Relaxed surfaces of ScZr3C4 (R-3m)

Miller indices refer to the conventional cell with roughly a = 3.3 Å, c = 32.6 Å. A slab's termination, or an adsorbate's site, needn't be the most stable one. Unless it was free, the lattice is the bulk crystal's, which may come from another functional.

A (01-18) slab (20 C, 5 Sc and 15 Zr atoms), relaxed in r2SCAN:
40
Lattice="3.3278 0 0 0 13.306 0 0 0 24.455" pbc="T T F"
C 1.664 1.587 7.541
C 1.664 8.336 7.537
C 1.664 11.597 7.53
Zr 0 0.036 7.59
Sc 0 3.308 7.574
C 1.664 5.062 7.56
Zr 0 6.617 7.576
Zr 0 9.975 7.583
C 0 6.651 9.845
C 0 9.961 9.833
C 0 13.27 9.822
Sc 1.664 1.653 9.881
C 0 3.351 9.89
Zr 1.664 4.943 9.859
Zr 1.664 8.314 9.89
Zr 1.664 11.671 9.911
Zr 0 3.278 12.198
C 1.664 4.993 12.238
Zr 0 6.643 12.227
C 1.664 8.292 12.217
C 1.664 11.601 12.193
Sc 0 13.296 12.227
C 1.664 1.685 12.262
Zr 0 10.008 12.257
Zr 1.664 1.614 14.544
C 0 0.015 14.633
C 0 3.325 14.622
Zr 1.664 4.972 14.565
C 0 6.634 14.61
Zr 1.664 8.343 14.596
C 0 9.935 14.565
Sc 1.664 11.632 14.574
C 1.664 1.689 16.925
Zr 0 3.31 16.872
C 1.664 4.949 16.918
Zr 0 6.668 16.879
C 1.664 8.223 16.895
Sc 0 9.978 16.881
C 1.664 11.698 16.914
Zr 0 13.25 16.865

A (0 1 -1 11) slab (40 C, 10 Sc and 30 Zr atoms), relaxed in r2SCAN:
80
Lattice="6.6556 0 0 1.6639 15.1543 0 0 0 25.3285" pbc="T T F"
Sc 6.655 0.392 7.526
C 1.529 1.885 7.826
C 5.127 1.886 7.824
Zr 3.327 3.241 8.064
Zr 6.655 3.409 8.103
C 1.677 5.024 8.322
C 4.979 5.024 8.324
Zr 3.328 6.578 8.618
Zr 6.655 6.606 8.632
C 1.667 8.193 8.813
C 4.987 8.198 8.812
Zr 3.329 9.873 9.135
Zr 6.654 9.878 9.135
C 1.662 11.42 9.304
C 4.992 11.406 9.299
Sc 3.344 13.085 9.626
Sc 6.64 13.087 9.623
C 1.663 14.772 9.612
C 4.991 14.717 9.907
Zr 1.686 1.234 10.017
Zr 4.97 1.235 10.018
C 3.328 2.898 10.271
C 6.655 2.947 10.356
Zr 1.669 4.572 10.638
Zr 4.987 4.573 10.639
C 6.656 6.211 10.842
C 3.328 6.198 10.857
Zr 1.663 7.885 11.175
Zr 4.992 7.884 11.176
C 3.329 9.476 11.33
C 6.655 9.471 11.331
Sc 1.664 11.126 11.646
Sc 4.991 11.123 11.643
C 3.312 12.805 11.909
C 6.673 12.805 11.91
Zr 1.664 14.384 12.118
Zr 4.991 14.399 12.118
C 1.652 0.915 12.396
C 5.004 0.915 12.395
Zr 6.655 2.542 12.637
Zr 3.328 2.564 12.692
C 1.676 4.191 12.933
C 4.979 4.191 12.934
Zr 3.328 5.877 13.211
Zr 6.656 5.862 13.211
C 1.68 7.455 13.42
C 4.975 7.455 13.418
Sc 3.328 9.135 13.683
Sc 6.656 9.138 13.686
C 1.663 10.785 13.998
C 4.993 10.79 13.998
Zr 3.329 12.375 14.153
Zr 6.655 12.377 14.153
C 4.992 14.05 14.486
C 1.664 14.063 14.472
Zr 1.659 0.534 14.69
Zr 4.997 0.534 14.69
C 3.328 2.16 14.973
C 6.656 2.208 15.058
Zr 1.642 3.872 15.311
Zr 5.014 3.871 15.31
C 6.656 5.544 15.422
C 3.329 5.488 15.717
Sc 1.648 7.176 15.703
Sc 5.008 7.173 15.705
C 3.33 8.841 16.024
C 6.655 8.855 16.029
Zr 1.662 10.387 16.193
Zr 4.993 10.383 16.194
C 3.324 12.067 16.515
C 6.66 12.062 16.516
Zr 1.664 13.682 16.711
Zr 4.992 13.655 16.696
C 1.651 0.082 17.007
C 5.004 0.083 17.005
Zr 3.328 1.697 17.226
Zr 6.656 1.865 17.265
C 1.799 3.221 17.503
C 4.856 3.221 17.504
Sc 3.328 4.715 17.803
